Relaxed structures from a DFT study of these cases:
- a parallel bilayer of MoS2 in AbA BcB stacking; at +1% biaxial strain, sites lettered from the bottom, anions in capitals
- a parallel bilayer of MoS2 midway between AbA BcB and AbA CaC stacking; at +1% biaxial strain, sites lettered from the bottom, anions in capitals
- a parallel bilayer of MoS2 in AbA AbA stacking; at +1% biaxial strain, sites lettered from the bottom, anions in capitals
- a parallel bilayer of MoS2 sliding from AbA BcB to AbA CaC stacking; at +1% biaxial strain, sites lettered from the bottom, anions in capitals
- a parallel bilayer of MoS2 with its upper layer shifted 1/6 of the cell's long diagonal from AbA AbA stacking; at +1% biaxial strain, sites lettered from the bottom, anions in capitals
- a parallel bilayer of MoS2 with its upper layer shifted 5/12 of the cell's long diagonal from AbA AbA stacking; at +1% biaxial strain, sites lettered from the bottom, anions in capitals

They can include metastable forms, forms that only their symmetry keeps from distorting, and reference structures, such as a clean host or a free molecule. Many lattices were held, and may come from another functional.

A free-standing sheet (2 Mo and 4 S atoms), relaxed in r2SCAN+rVV10:
6
Lattice="2.7738 -1.6015 0 2.7738 1.6015 0 0 0 24" pbc="T T F"
S 0 0 7.046
Mo 1.849 0 8.595
S 0 0 10.143
S 0 0 13.857
Mo 1.849 0 15.405
S 0 0 16.954

A free-standing sheet (2 Mo and 4 S atoms), relaxed in r2SCAN+rVV10 with the layers' lateral shift held:
6
Lattice="2.7738 -1.6015 0 2.7738 1.6015 0 0 0 24" pbc="T T F"
S 0.003 0 7.176
Mo 1.85 0 8.725
S 5.545 0 10.273
S 0.928 0 13.727
Mo 2.773 0 15.275
S 0.922 0 16.824

A free-standing sheet (2 Mo and 4 S atoms), relaxed in r2SCAN+rVV10:
6
Lattice="2.7738 -1.6015 0 2.7738 1.6015 0 0 0 24" pbc="T T F"
S 0 0 7.356
Mo 1.849 0 8.904
S 0 0 10.452
S 1.849 0 13.548
Mo 3.698 0 15.096
S 1.849 0 16.644

A free-standing sheet (2 Mo and 4 S atoms), relaxed in r2SCAN+rVV10 with the layers' lateral shift held:
6
Lattice="2.7738 -1.6015 0 2.7738 1.6015 0 0 0 24" pbc="T T F"
S 5.546 0 7.327
Mo 1.849 0 8.875
S 0.001 0 10.424
S 2.31 0 13.576
Mo 4.161 0 15.124
S 2.312 0 16.673

A free-standing sheet (2 Mo and 4 S atoms), relaxed in r2SCAN+rVV10 with the layers' lateral shift held:
6
Lattice="2.7738 -1.6015 0 2.7738 1.6015 0 0 0 24" pbc="T T F"
S 0 0 7.302
Mo 1.849 0 8.851
S 0 0 10.399
S 2.774 0 13.601
Mo 4.623 0 15.149
S 2.773 0 16.698

A free-standing sheet (1 Mo and 2 S atoms), relaxed in r2SCAN+rVV10:
3
Lattice="2.7738 -1.6015 0 2.7738 1.6015 0 0 0 24" pbc="T T F"
S 0 0 10.452
Mo 1.849 0 12
S 0 0 13.548

A free-standing sheet (1 Mo and 2 S atoms), relaxed in r2SCAN+rVV10:
3
Lattice="2.7544 -1.6015 0 2.7544 1.6015 0 0 0 18" pbc="T T F"
S 5.508 0 7.448
Mo 1.838 0 9
S 5.508 0 10.552

A free-standing sheet (1 Mo and 2 S atoms), relaxed in r2SCAN+rVV10:
3
Lattice="2.7932 -1.6015 0 2.7932 1.6015 0 0 0 18" pbc="T T F"
S 0.001 0 7.455
Mo 1.861 0 9
S 0.001 0 10.545

A free-standing sheet (2 Mo and 4 S atoms), relaxed in rev-vdW-DF2:
6
Lattice="2.7668 -1.5974 0 2.7668 1.5974 0 0 0 24" pbc="T T F"
S 0 0 7.063
Mo 1.845 0 8.624
S 0 0 10.185
S 0 0 13.815
Mo 1.845 0 15.376
S 0 0 16.937

A free-standing sheet (2 Mo and 4 S atoms), relaxed in rev-vdW-DF2 with the layers' lateral shift held:
6
Lattice="2.7668 -1.5974 0 2.7668 1.5974 0 0 0 24" pbc="T T F"
S 0.003 0 7.185
Mo 1.845 0 8.746
S 5.53 0 10.307
S 0.925 0 13.693
Mo 2.766 0 15.254
S 0.92 0 16.815

A free-standing sheet (2 Mo and 4 S atoms), relaxed in rev-vdW-DF2:
6
Lattice="2.7668 -1.5974 0 2.7668 1.5974 0 0 0 24" pbc="T T F"
S 0 0 7.377
Mo 1.845 0 8.937
S 0 0 10.499
S 1.845 0 13.501
Mo 3.689 0 15.062
S 1.845 0 16.623

A free-standing sheet (2 Mo and 4 S atoms), relaxed in rev-vdW-DF2 with the layers' lateral shift held:
6
Lattice="2.7668 -1.5974 0 2.7668 1.5974 0 0 0 24" pbc="T T F"
S 5.532 0 7.342
Mo 1.844 0 8.902
S 0.002 0 10.464
S 2.304 0 13.536
Mo 4.15 0 15.097
S 2.307 0 16.658

A free-standing sheet (2 Mo and 4 S atoms), relaxed in rev-vdW-DF2 with the layers' lateral shift held:
6
Lattice="2.7668 -1.5974 0 2.7668 1.5974 0 0 0 24" pbc="T T F"
S 0 0 7.317
Mo 1.845 0 8.877
S 0 0 10.438
S 2.767 0 13.562
Mo 4.611 0 15.123
S 2.766 0 16.683

A free-standing sheet (1 Mo and 2 S atoms), relaxed in rev-vdW-DF2:
3
Lattice="2.7668 -1.5974 0 2.7668 1.5974 0 0 0 24" pbc="T T F"
S 0 0 10.44
Mo 1.845 0 12
S 0 0 13.56

A free-standing sheet (1 Mo and 2 S atoms), relaxed in rev-vdW-DF2:
3
Lattice="2.7474 -1.5974 0 2.7474 1.5974 0 0 0 18" pbc="T T F"
S 5.494 0 7.436
Mo 1.833 0 9
S 5.494 0 10.564

A free-standing sheet (1 Mo and 2 S atoms), relaxed in rev-vdW-DF2:
3
Lattice="2.7861 -1.5974 0 2.7861 1.5974 0 0 0 18" pbc="T T F"
S 0.001 0 7.443
Mo 1.856 0 9
S 0.001 0 10.557

A free-standing sheet (2 Mo and 4 S atoms), relaxed in optB86b-vdW:
6
Lattice="2.7649 -1.5963 0 2.7649 1.5963 0 0 0 24" pbc="T T F"
S 0 0 7.058
Mo 1.843 0 8.619
S 0 0 10.181
S 0 0 13.819
Mo 1.843 0 15.381
S 0 0 16.942

A free-standing sheet (2 Mo and 4 S atoms), relaxed in optB86b-vdW with the layers' lateral shift held:
6
Lattice="2.7649 -1.5963 0 2.7649 1.5963 0 0 0 24" pbc="T T F"
S 0.003 0 7.178
Mo 1.844 0 8.739
S 5.527 0 10.301
S 0.925 0 13.699
Mo 2.765 0 15.261
S 0.919 0 16.822

A free-standing sheet (2 Mo and 4 S atoms), relaxed in optB86b-vdW:
6
Lattice="2.7649 -1.5963 0 2.7649 1.5963 0 0 0 24" pbc="T T F"
S 0 0 7.367
Mo 1.843 0 8.928
S 0 0 10.49
S 1.843 0 13.511
Mo 3.687 0 15.072
S 1.843 0 16.633

A free-standing sheet (2 Mo and 4 S atoms), relaxed in optB86b-vdW with the layers' lateral shift held:
6
Lattice="2.7649 -1.5963 0 2.7649 1.5963 0 0 0 24" pbc="T T F"
S 5.528 0 7.333
Mo 1.843 0 8.893
S 0.002 0 10.455
S 2.303 0 13.545
Mo 4.148 0 15.106
S 2.305 0 16.668

A free-standing sheet (2 Mo and 4 S atoms), relaxed in optB86b-vdW with the layers' lateral shift held:
6
Lattice="2.7649 -1.5963 0 2.7649 1.5963 0 0 0 24" pbc="T T F"
S 0 0 7.307
Mo 1.843 0 8.868
S 0 0 10.43
S 2.765 0 13.57
Mo 4.608 0 15.132
S 2.765 0 16.693

A free-standing sheet (1 Mo and 2 S atoms), relaxed in optB86b-vdW:
3
Lattice="2.7649 -1.5963 0 2.7649 1.5963 0 0 0 24" pbc="T T F"
S 0 0 10.439
Mo 1.843 0 12
S 0 0 13.561

A free-standing sheet (1 Mo and 2 S atoms), relaxed in optB86b-vdW:
3
Lattice="2.7456 -1.5963 0 2.7456 1.5963 0 0 0 18" pbc="T T F"
S 5.49 0 7.435
Mo 1.832 0 9
S 5.49 0 10.565

A free-standing sheet (1 Mo and 2 S atoms), relaxed in optB86b-vdW:
3
Lattice="2.7843 -1.5963 0 2.7843 1.5963 0 0 0 18" pbc="T T F"
S 0.001 0 7.443
Mo 1.855 0 9
S 0.001 0 10.557

A free-standing sheet (2 Mo and 4 S atoms), relaxed in LDA:
6
Lattice="2.7294 -1.5758 0 2.7294 1.5758 0 0 0 24" pbc="T T F"
S 0 0 7.081
Mo 1.82 0 8.627
S 0 0 10.174
S 0 0 13.826
Mo 1.82 0 15.373
S 0 0 16.919

A free-standing sheet (2 Mo and 4 S atoms), relaxed in LDA with the layers' lateral shift held:
6
Lattice="2.7294 -1.5758 0 2.7294 1.5758 0 0 0 24" pbc="T T F"
S 0.002 0 7.23
Mo 1.82 0 8.776
S 5.456 0 10.323
S 0.912 0 13.677
Mo 2.729 0 15.224
S 0.908 0 16.77

A free-standing sheet (2 Mo and 4 S atoms), relaxed in LDA:
6
Lattice="2.7294 -1.5758 0 2.7294 1.5758 0 0 0 24" pbc="T T F"
S 0 0 7.472
Mo 1.82 0 9.017
S 0 0 10.565
S 1.82 0 13.435
Mo 3.639 0 14.982
S 1.82 0 16.528

A free-standing sheet (2 Mo and 4 S atoms), relaxed in LDA with the layers' lateral shift held:
6
Lattice="2.7294 -1.5758 0 2.7294 1.5758 0 0 0 24" pbc="T T F"
S 5.457 0 7.43
Mo 1.819 0 8.975
S 0.002 0 10.523
S 2.273 0 13.478
Mo 4.094 0 15.025
S 2.275 0 16.571

A free-standing sheet (2 Mo and 4 S atoms), relaxed in LDA with the layers' lateral shift held:
6
Lattice="2.7294 -1.5758 0 2.7294 1.5758 0 0 0 24" pbc="T T F"
S -0.001 0 7.397
Mo 1.82 0 8.943
S 0 0 10.49
S 2.73 0 13.51
Mo 4.549 0 15.057
S 2.729 0 16.603

A free-standing sheet (1 Mo and 2 S atoms), relaxed in LDA:
3
Lattice="2.7294 -1.5758 0 2.7294 1.5758 0 0 0 24" pbc="T T F"
S 0 0 10.454
Mo 1.82 0 12
S 0 0 13.546

A free-standing sheet (1 Mo and 2 S atoms), relaxed in LDA:
3
Lattice="2.7103 -1.5758 0 2.7103 1.5758 0 0 0 18" pbc="T T F"
S 5.42 0 7.45
Mo 1.808 0 9
S 5.42 0 10.55

A free-standing sheet (1 Mo and 2 S atoms), relaxed in LDA:
3
Lattice="2.7485 -1.5758 0 2.7485 1.5758 0 0 0 18" pbc="T T F"
S 0.001 0 7.458
Mo 1.831 0 9
S 0.001 0 10.542

A free-standing sheet (2 Mo and 4 S atoms), relaxed in r2SCAN+rVV10 with the layers' lateral shift held:
6
Lattice="2.7738 -1.6015 0 2.7738 1.6015 0 0 0 24" pbc="T T F"
S 2.774 1.598 7.248
Mo 1.849 0 8.796
S 2.774 -1.598 10.345
S 2.774 0.397 13.655
Mo 4.623 0.401 15.204
S 2.774 0.404 16.752
